Relaxed structures: P6/mmm MgB2(0001) on Fd-3m ZrMo2(111)

3 cells of MgB2(0001) on 1 of ZrMo2(111), with [01-10] along [10-1]; the film is strained by +1.0% and +1.0% in the plane and −0.1% along its normal. The learned potential PET-MAD placed the film on the substrate, for up to three pairs of terminations. DFT then relaxed up to 6 Å on each side of the interface, with the rest of the substrate held and the rest of the film rigid, and the same atoms of each slab alone.

The interface (24 B, 12 Mg, 12 Mo and 6 Zr atoms), relaxed in r2SCAN+rVV10:
54
Lattice="5.3648 0 0 -2.6824 4.6461 0 0 0 38.4" pbc="T T F"
Mo 1.292 0.746 6.983
Mo 4.067 0.745 6.979
Mo 2.677 3.151 6.991
Zr -0.001 3.099 8.435
Mo 2.682 1.55 9.02
Zr 5.362 0.002 9.576
Mo -1.34 2.323 11.17
Mo 1.339 2.323 11.17
Mo -0.002 4.641 11.167
Zr 0 0 12.813
Mo 0 3.096 13.322
Zr 2.679 1.549 13.932
Mo -0.002 1.53 15.511
Mo -1.357 3.879 15.51
Mo 1.354 3.88 15.511
Zr 2.683 1.546 17.483
Zr 0 3.095 17.911
Mo 2.681 4.644 17.892
B 1.768 0.022 19.498
B 3.595 0.021 19.5
B 0.904 1.518 19.499
B 4.459 1.518 19.5
B 1.818 3.1 19.499
B 3.546 3.1 19.498
Mg 2.68 1.547 21.304
Mg -0.001 3.095 21.307
Mg 2.68 4.645 21.315
B 1.795 0.011 23.041
B 0.887 1.539 23.041
B -0.892 1.559 23.04
B 1.791 3.103 23.041
B 3.568 3.083 23.041
B 0.884 4.635 23.04
Mg 2.68 1.547 24.793
Mg -0.002 3.096 24.793
Mg 2.68 4.645 24.793
B 0.892 1.547 26.536
B 4.468 1.547 26.536
B 1.786 3.096 26.536
B 3.574 3.096 26.536
B -0.897 4.645 26.536
B 0.892 4.645 26.536
Mg 5.361 0.001 28.221
Mg 2.679 1.55 28.221
Mg -0.004 3.099 28.221
B 1.786 0 29.959
B 0.892 1.548 29.957
B 4.468 1.549 29.959
B 1.786 3.098 29.959
B 3.574 3.097 29.957
B 0.891 4.646 29.957
Mg 5.362 0 31.59
Mg 2.68 1.549 31.59
Mg -0.002 3.098 31.59

The strained slab of P6/mmm MgB2(0001) alone (24 B and 12 Mg atoms), relaxed in r2SCAN+rVV10:
36
Lattice="5.3648 0 0 -2.6824 4.6461 0 0 0 25.6" pbc="T T F"
B 1.751 0.001 6.754
B 3.597 0.001 6.754
B 4.433 1.55 6.754
B 0.915 1.55 6.754
B -1.768 3.099 6.754
B 1.751 3.099 6.754
Mg 5.356 0.001 8.443
Mg 2.674 1.55 8.443
Mg -0.008 3.099 8.443
B 1.789 0.016 10.207
B 0.877 1.536 10.207
B -0.894 1.565 10.207
B 1.789 3.113 10.207
B 3.559 3.084 10.207
B 0.877 4.633 10.207
Mg 5.356 0.001 11.959
Mg 2.674 1.55 11.959
Mg -0.008 3.098 11.959
B 1.78 0.001 13.703
B 3.568 0.001 13.703
B 0.886 1.55 13.703
B 4.462 1.55 13.703
B 1.78 3.098 13.703
B 3.568 3.098 13.703
Mg 5.355 0.004 15.387
Mg 2.673 1.553 15.387
Mg -0.01 3.101 15.387
B 1.78 0.003 17.126
B 3.568 0.002 17.123
B 0.885 1.551 17.123
B 4.462 1.552 17.126
B 1.78 3.1 17.126
B 3.568 3.099 17.123
Mg 5.356 0.003 18.756
Mg 2.674 1.552 18.756
Mg -0.008 3.1 18.756

The interface (24 B, 12 Mg, 12 Mo and 6 Zr atoms), relaxed in r2SCAN+rVV10:
54
Lattice="5.3648 0 0 -2.6824 4.6461 0 0 0 38.4" pbc="T T F"
Zr 2.689 1.557 6.766
Mo -2.678 4.645 7.239
Zr 0.008 3.098 7.705
Mo 1.349 0.776 9.305
Mo 4.027 0.776 9.308
Mo 2.687 3.094 9.306
Zr 0.002 3.099 10.938
Mo 2.683 1.549 11.464
Zr 0 0 12.017
Mo 2.652 0.03 13.649
Mo 1.29 2.383 13.618
Mo -1.36 2.381 13.667
Zr 5.304 0.097 15.401
Mo -0.096 3.23 16.02
Zr 2.558 1.663 16.053
Mo 1.15 4.071 18.146
Mo 1.133 1.002 18.221
Mo -1.468 2.594 18.221
B 2.939 1.022 19.715
B 4.734 1.014 19.706
B 2.051 2.561 19.728
B -0.616 4.124 19.74
B 2.941 4.121 19.717
B 0.272 2.58 19.751
Mg 1.146 1.053 21.593
Mg 3.825 2.601 21.593
Mg 1.144 4.146 21.588
B 2.934 1.072 23.298
B 4.708 1.052 23.297
B 0.249 2.622 23.304
B 2.026 2.602 23.3
B -0.656 4.149 23.302
B 2.932 4.168 23.299
Mg 1.137 1.064 25.058
Mg 3.819 2.613 25.058
Mg 1.137 4.162 25.058
B 2.925 1.064 26.802
B 4.713 1.064 26.802
B 0.243 2.613 26.802
B 2.031 2.613 26.802
B -0.652 4.162 26.802
B 2.925 4.162 26.802
Mg 1.135 1.067 28.487
Mg 3.818 2.616 28.487
Mg 1.135 4.165 28.487
B 2.924 1.066 30.225
B 4.713 1.065 30.223
B 0.242 2.615 30.225
B 2.03 2.614 30.223
B -0.652 4.163 30.223
B 2.924 4.163 30.225
Mg 1.137 1.066 31.856
Mg 3.819 2.615 31.856
Mg 1.137 4.163 31.856
